Relaxed structures from a DFT study of CH3CH2NHCH3 adsorbed on Ru(10-15)

They can include metastable forms and reference structures, such as a clean host or a free molecule. Learned potentials proposed many of the starting structures, and made any amorphous part.

A slab (C3H9NRu80), relaxed in rev-vdW-DF2 with the first 40 atoms held:
93
Lattice="12.5651 0 0 -1.1695 10.7792 0 0 0 25" pbc="T T F"
Ru 6.883 0.747 6
Ru 6.591 3.442 6
Ru 6.299 6.136 6
Ru 6.006 8.831 6
Ru 0.308 0.034 6.134
Ru 0.016 2.728 6.134
Ru -0.276 5.423 6.134
Ru -0.569 8.118 6.134
Ru 4.544 1.856 6.803
Ru 4.252 4.551 6.803
Ru 3.96 7.246 6.803
Ru 3.667 9.941 6.803
Ru 10.535 1.143 6.937
Ru 10.242 3.838 6.937
Ru 9.95 6.533 6.937
Ru 9.657 9.227 6.937
Ru 2.498 0.271 7.607
Ru 2.205 2.966 7.607
Ru 1.913 5.661 7.607
Ru 1.621 8.355 7.607
Ru 8.196 2.252 7.741
Ru 7.903 4.947 7.741
Ru 7.611 7.642 7.741
Ru 7.318 10.337 7.741
Ru 0.159 1.381 8.411
Ru -0.134 4.075 8.411
Ru -0.426 6.77 8.411
Ru -0.718 9.465 8.411
Ru 6.149 0.667 8.544
Ru 5.857 3.362 8.544
Ru 5.564 6.057 8.544
Ru 5.272 8.752 8.544
Ru 10.385 2.49 9.214
Ru 10.092 5.185 9.214
Ru 9.8 7.88 9.214
Ru 9.508 10.574 9.214
Ru 3.81 1.777 9.348
Ru 3.518 4.471 9.348
Ru 3.225 7.166 9.348
Ru 2.933 9.861 9.348
Ru 8.345 0.901 10.007
Ru 8.052 3.604 10.007
Ru 7.764 6.296 10.007
Ru 7.471 8.991 10.007
Ru 1.767 0.193 10.115
Ru 1.476 2.886 10.113
Ru 1.183 5.579 10.114
Ru 0.892 8.275 10.113
Ru 6.001 2.016 10.796
Ru 5.709 4.71 10.794
Ru 5.416 7.404 10.795
Ru 5.125 10.1 10.795
Ru 11.972 1.313 10.945
Ru 11.683 3.98 10.943
Ru 11.386 6.693 10.935
Ru 11.092 9.378 10.934
Ru 3.928 0.425 11.646
Ru 3.635 3.12 11.649
Ru 3.343 5.818 11.647
Ru 3.051 8.51 11.648
Ru 9.63 2.408 11.71
Ru 9.335 5.104 11.733
Ru 9.041 7.798 11.746
Ru 8.752 10.492 11.738
Ru 1.577 1.536 12.33
Ru 1.284 4.223 12.33
Ru 1 6.921 12.322
Ru 0.705 9.62 12.322
Ru 7.552 0.824 12.473
Ru 7.259 3.513 12.473
Ru 6.969 6.21 12.47
Ru 6.675 8.905 12.47
Ru 11.902 2.659 13.126
Ru 11.593 5.369 13.081
Ru 11.307 8.047 13.085
Ru 11.017 10.714 13.078
Ru 5.327 1.941 13.231
Ru 5.033 4.638 13.229
Ru 4.739 7.331 13.232
Ru 4.448 10.025 13.231
H 9.776 2.368 14.49
N 10.688 2.571 14.943
H 10.492 4.667 14.882
H 10.962 0.502 15.255
C 10.555 3.865 15.661
C 11.026 1.441 15.835
H 8.401 3.818 15.9
H 12.05 1.565 16.21
H 11.479 4.03 16.235
C 9.3 3.969 16.519
H 10.325 1.365 16.683
H 9.239 4.974 16.959
H 9.291 3.239 17.341

A slab (C3H9NRu80), relaxed in rev-vdW-DF2 with the first 40 atoms held:
93
Lattice="12.5651 0 0 -1.1695 10.7792 0 0 0 25" pbc="T T F"
Ru 6.883 0.747 6
Ru 6.591 3.442 6
Ru 6.299 6.136 6
Ru 6.006 8.831 6
Ru 0.308 0.034 6.134
Ru 0.016 2.728 6.134
Ru -0.276 5.423 6.134
Ru -0.569 8.118 6.134
Ru 4.544 1.856 6.803
Ru 4.252 4.551 6.803
Ru 3.96 7.246 6.803
Ru 3.667 9.941 6.803
Ru 10.535 1.143 6.937
Ru 10.242 3.838 6.937
Ru 9.95 6.533 6.937
Ru 9.657 9.227 6.937
Ru 2.498 0.271 7.607
Ru 2.205 2.966 7.607
Ru 1.913 5.661 7.607
Ru 1.621 8.355 7.607
Ru 8.196 2.252 7.741
Ru 7.903 4.947 7.741
Ru 7.611 7.642 7.741
Ru 7.318 10.337 7.741
Ru 0.159 1.381 8.411
Ru -0.134 4.075 8.411
Ru -0.426 6.77 8.411
Ru -0.718 9.465 8.411
Ru 6.149 0.667 8.544
Ru 5.857 3.362 8.544
Ru 5.564 6.057 8.544
Ru 5.272 8.752 8.544
Ru 10.385 2.49 9.214
Ru 10.092 5.185 9.214
Ru 9.8 7.88 9.214
Ru 9.508 10.574 9.214
Ru 3.81 1.777 9.348
Ru 3.518 4.471 9.348
Ru 3.225 7.166 9.348
Ru 2.933 9.861 9.348
Ru 8.345 0.908 10.007
Ru 8.055 3.602 10.007
Ru 7.763 6.295 10.007
Ru 7.469 8.988 10.007
Ru 1.768 0.193 10.116
Ru 1.473 2.884 10.114
Ru 1.185 5.579 10.114
Ru 0.89 8.278 10.114
Ru 6.001 2.015 10.794
Ru 5.71 4.71 10.794
Ru 5.418 7.405 10.795
Ru 5.125 10.1 10.795
Ru 11.986 1.289 10.946
Ru 11.681 4.002 10.934
Ru 11.384 6.685 10.935
Ru 11.095 9.396 10.943
Ru 3.927 0.425 11.649
Ru 3.634 3.122 11.649
Ru 3.344 5.816 11.647
Ru 3.051 8.51 11.645
Ru 9.622 2.406 11.73
Ru 9.334 5.1 11.742
Ru 9.044 7.797 11.733
Ru 8.75 10.494 11.716
Ru 1.588 1.528 12.331
Ru 1.293 4.232 12.321
Ru 1 6.926 12.32
Ru 0.698 9.622 12.332
Ru 7.553 0.819 12.473
Ru 7.261 3.513 12.47
Ru 6.967 6.211 12.471
Ru 6.675 8.907 12.472
Ru 11.882 2.669 13.092
Ru 11.602 5.364 13.081
Ru 11.311 8.018 13.08
Ru 11.021 10.731 13.123
Ru 5.325 1.943 13.23
Ru 5.03 4.636 13.231
Ru 4.741 7.33 13.231
Ru 4.45 10.026 13.23
H 10.203 0.182 14.727
H 9.363 8.648 14.841
H -0.108 2.508 15.026
N 9.968 10.663 15.055
H 10.597 2.535 15.18
C 9.838 9.292 15.599
C 11.555 2.275 15.668
H 10.838 8.904 15.848
C 11.594 0.823 16.111
H 0.052 0.527 16.393
H 11.67 2.954 16.525
H 9.214 9.286 16.511
H 10.95 0.688 17

A slab (C3H9NRu80), relaxed in rev-vdW-DF2 with the first 40 atoms held:
93
Lattice="12.5651 0 0 -1.1695 10.7792 0 0 0 25" pbc="T T F"
Ru 6.883 0.747 6
Ru 6.591 3.442 6
Ru 6.299 6.136 6
Ru 6.006 8.831 6
Ru 0.308 0.034 6.134
Ru 0.016 2.728 6.134
Ru -0.276 5.423 6.134
Ru -0.569 8.118 6.134
Ru 4.544 1.856 6.803
Ru 4.252 4.551 6.803
Ru 3.96 7.246 6.803
Ru 3.667 9.941 6.803
Ru 10.535 1.143 6.937
Ru 10.242 3.838 6.937
Ru 9.95 6.533 6.937
Ru 9.657 9.227 6.937
Ru 2.498 0.271 7.607
Ru 2.205 2.966 7.607
Ru 1.913 5.661 7.607
Ru 1.621 8.355 7.607
Ru 8.196 2.252 7.741
Ru 7.903 4.947 7.741
Ru 7.611 7.642 7.741
Ru 7.318 10.337 7.741
Ru 0.159 1.381 8.411
Ru -0.134 4.075 8.411
Ru -0.426 6.77 8.411
Ru -0.718 9.465 8.411
Ru 6.149 0.667 8.544
Ru 5.857 3.362 8.544
Ru 5.564 6.057 8.544
Ru 5.272 8.752 8.544
Ru 10.385 2.49 9.214
Ru 10.092 5.185 9.214
Ru 9.8 7.88 9.214
Ru 9.508 10.574 9.214
Ru 3.81 1.777 9.348
Ru 3.518 4.471 9.348
Ru 3.225 7.166 9.348
Ru 2.933 9.861 9.348
Ru 8.347 0.905 10.007
Ru 8.054 3.602 10.007
Ru 7.763 6.296 10.007
Ru 7.471 8.99 10.008
Ru 1.767 0.193 10.116
Ru 1.476 2.886 10.114
Ru 1.182 5.579 10.114
Ru 0.892 8.276 10.113
Ru 6.002 2.015 10.795
Ru 5.709 4.71 10.794
Ru 5.418 7.405 10.794
Ru 5.127 10.101 10.795
Ru 11.979 1.305 10.94
Ru 11.689 3.989 10.934
Ru 11.387 6.693 10.939
Ru 11.094 9.382 10.936
Ru 3.925 0.427 11.648
Ru 3.634 3.12 11.649
Ru 3.341 5.817 11.648
Ru 3.051 8.511 11.646
Ru 9.63 2.41 11.726
Ru 9.331 5.101 11.733
Ru 9.041 7.797 11.744
Ru 8.748 10.495 11.73
Ru 1.581 1.54 12.331
Ru 1.296 4.224 12.325
Ru 1.001 6.928 12.32
Ru 0.706 9.617 12.322
Ru 7.552 0.822 12.471
Ru 7.26 3.514 12.471
Ru 6.968 6.21 12.47
Ru 6.675 8.906 12.471
Ru 11.891 2.665 13.112
Ru 11.59 5.37 13.08
Ru 11.307 8.048 13.084
Ru 11.01 10.717 13.087
Ru 5.327 1.941 13.231
Ru 5.032 4.637 13.23
Ru 4.738 7.331 13.231
Ru 4.447 10.026 13.23
H 10.798 0.071 14.715
H 10.19 4.509 15.149
H 9.504 2.073 15.235
N 11.462 2.825 15.271
H 11.974 4.891 15.263
C 11.149 4.228 15.615
H -0.198 2.579 15.693
C 10.845 0.455 15.767
C 10.424 1.908 15.821
H 11.85 0.291 16.185
H 8.964 10.604 16.32
H 11.064 4.375 16.708
H 10.22 2.204 16.867

A slab (C3H9NRu80), relaxed in rev-vdW-DF2 with the first 40 atoms held:
93
Lattice="12.5651 0 0 -1.1695 10.7792 0 0 0 25" pbc="T T F"
Ru 6.883 0.747 6
Ru 6.591 3.442 6
Ru 6.299 6.136 6
Ru 6.006 8.831 6
Ru 0.308 0.034 6.134
Ru 0.016 2.728 6.134
Ru -0.276 5.423 6.134
Ru -0.569 8.118 6.134
Ru 4.544 1.856 6.803
Ru 4.252 4.551 6.803
Ru 3.96 7.246 6.803
Ru 3.667 9.941 6.803
Ru 10.535 1.143 6.937
Ru 10.242 3.838 6.937
Ru 9.95 6.533 6.937
Ru 9.657 9.227 6.937
Ru 2.498 0.271 7.607
Ru 2.205 2.966 7.607
Ru 1.913 5.661 7.607
Ru 1.621 8.355 7.607
Ru 8.196 2.252 7.741
Ru 7.903 4.947 7.741
Ru 7.611 7.642 7.741
Ru 7.318 10.337 7.741
Ru 0.159 1.381 8.411
Ru -0.134 4.075 8.411
Ru -0.426 6.77 8.411
Ru -0.718 9.465 8.411
Ru 6.149 0.667 8.544
Ru 5.857 3.362 8.544
Ru 5.564 6.057 8.544
Ru 5.272 8.752 8.544
Ru 10.385 2.49 9.214
Ru 10.092 5.185 9.214
Ru 9.8 7.88 9.214
Ru 9.508 10.574 9.214
Ru 3.81 1.777 9.348
Ru 3.518 4.471 9.348
Ru 3.225 7.166 9.348
Ru 2.933 9.861 9.348
Ru 8.346 0.902 10.008
Ru 8.053 3.604 10.008
Ru 7.764 6.295 10.008
Ru 7.471 8.991 10.007
Ru 1.767 0.192 10.114
Ru 1.476 2.886 10.112
Ru 1.182 5.578 10.114
Ru 0.892 8.276 10.112
Ru 6.001 2.016 10.796
Ru 5.71 4.71 10.794
Ru 5.416 7.404 10.796
Ru 5.126 10.1 10.795
Ru 11.974 1.312 10.941
Ru 11.684 3.982 10.942
Ru 11.384 6.693 10.934
Ru 11.093 9.377 10.934
Ru 3.927 0.426 11.646
Ru 3.635 3.12 11.65
Ru 3.343 5.818 11.646
Ru 3.052 8.51 11.648
Ru 9.63 2.408 11.717
Ru 9.336 5.103 11.735
Ru 9.041 7.798 11.746
Ru 8.752 10.493 11.738
Ru 1.581 1.535 12.327
Ru 1.28 4.223 12.332
Ru 1 6.921 12.321
Ru 0.706 9.62 12.322
Ru 7.553 0.824 12.473
Ru 7.259 3.513 12.472
Ru 6.968 6.21 12.47
Ru 6.675 8.905 12.47
Ru 11.903 2.655 13.125
Ru 11.595 5.372 13.078
Ru 11.308 8.042 13.085
Ru 11.017 10.712 13.074
Ru 5.327 1.941 13.231
Ru 5.032 4.638 13.229
Ru 4.739 7.331 13.232
Ru 4.448 10.025 13.23
H 9.942 2.063 14.616
N 10.826 2.425 15.013
H 9.912 4.323 15.05
H 11.419 0.439 15.323
H 0.887 1.944 15.654
C 10.514 3.688 15.719
C 11.377 1.379 15.917
H 11.442 4.213 15.982
C 0.183 1.723 16.471
H 9.936 3.49 16.64
H 10.653 1.201 16.735
H 0.575 0.868 17.038
H 0.146 2.588 17.149

A slab (C3H9NRu80), relaxed in rev-vdW-DF2 with the first 40 atoms held:
93
Lattice="12.5651 0 0 -1.1695 10.7792 0 0 0 25" pbc="T T F"
Ru 6.883 0.747 6
Ru 6.591 3.442 6
Ru 6.299 6.136 6
Ru 6.006 8.831 6
Ru 0.308 0.034 6.134
Ru 0.016 2.728 6.134
Ru -0.276 5.423 6.134
Ru -0.569 8.118 6.134
Ru 4.544 1.856 6.803
Ru 4.252 4.551 6.803
Ru 3.96 7.246 6.803
Ru 3.667 9.941 6.803
Ru 10.535 1.143 6.937
Ru 10.242 3.838 6.937
Ru 9.95 6.533 6.937
Ru 9.657 9.227 6.937
Ru 2.498 0.271 7.607
Ru 2.205 2.966 7.607
Ru 1.913 5.661 7.607
Ru 1.621 8.355 7.607
Ru 8.196 2.252 7.741
Ru 7.903 4.947 7.741
Ru 7.611 7.642 7.741
Ru 7.318 10.337 7.741
Ru 0.159 1.381 8.411
Ru -0.134 4.075 8.411
Ru -0.426 6.77 8.411
Ru -0.718 9.465 8.411
Ru 6.149 0.667 8.544
Ru 5.857 3.362 8.544
Ru 5.564 6.057 8.544
Ru 5.272 8.752 8.544
Ru 10.385 2.49 9.214
Ru 10.092 5.185 9.214
Ru 9.8 7.88 9.214
Ru 9.508 10.574 9.214
Ru 3.81 1.777 9.348
Ru 3.518 4.471 9.348
Ru 3.225 7.166 9.348
Ru 2.933 9.861 9.348
Ru 8.345 0.907 10.013
Ru 8.053 3.6 10.013
Ru 7.764 6.296 10.008
Ru 7.473 8.99 10.007
Ru 1.768 0.189 10.112
Ru 1.476 2.889 10.11
Ru 1.182 5.582 10.112
Ru 0.89 8.276 10.112
Ru 5.99 2.015 10.789
Ru 5.71 4.708 10.795
Ru 5.415 7.404 10.792
Ru 5.124 10.101 10.792
Ru 11.962 1.299 10.933
Ru 11.671 3.993 10.936
Ru 11.381 6.688 10.936
Ru 11.09 9.384 10.936
Ru 3.928 0.435 11.646
Ru 3.638 3.112 11.646
Ru 3.337 5.816 11.649
Ru 3.044 8.507 11.649
Ru 9.621 2.408 11.743
Ru 9.338 5.106 11.742
Ru 9.045 7.798 11.745
Ru 8.751 10.49 11.742
Ru 1.565 1.534 12.315
Ru 1.284 4.228 12.321
Ru 0.993 6.924 12.323
Ru 0.703 9.62 12.325
Ru 7.532 0.827 12.475
Ru 7.244 3.5 12.475
Ru 6.967 6.21 12.467
Ru 6.675 8.905 12.466
Ru 11.893 2.651 13.083
Ru 11.599 5.348 13.082
Ru 11.303 8.044 13.083
Ru 11.015 10.742 13.082
Ru 5.036 4.662 13.23
Ru 4.737 7.333 13.227
Ru 4.455 9.998 13.223
Ru 5.313 1.942 13.295
H 3.246 1.251 14.62
H 2.935 3.462 15.004
N 4.046 1.697 15.103
H 5.326 4.129 15.555
H 3.519 10.519 15.572
C 3.52 2.922 15.766
C 4.59 0.72 16.071
C 4.605 3.815 16.341
H 5.583 1.034 16.415
H 2.82 2.612 16.565
H 4.156 4.721 16.77
H 3.917 0.607 16.939
H 5.193 3.317 17.127
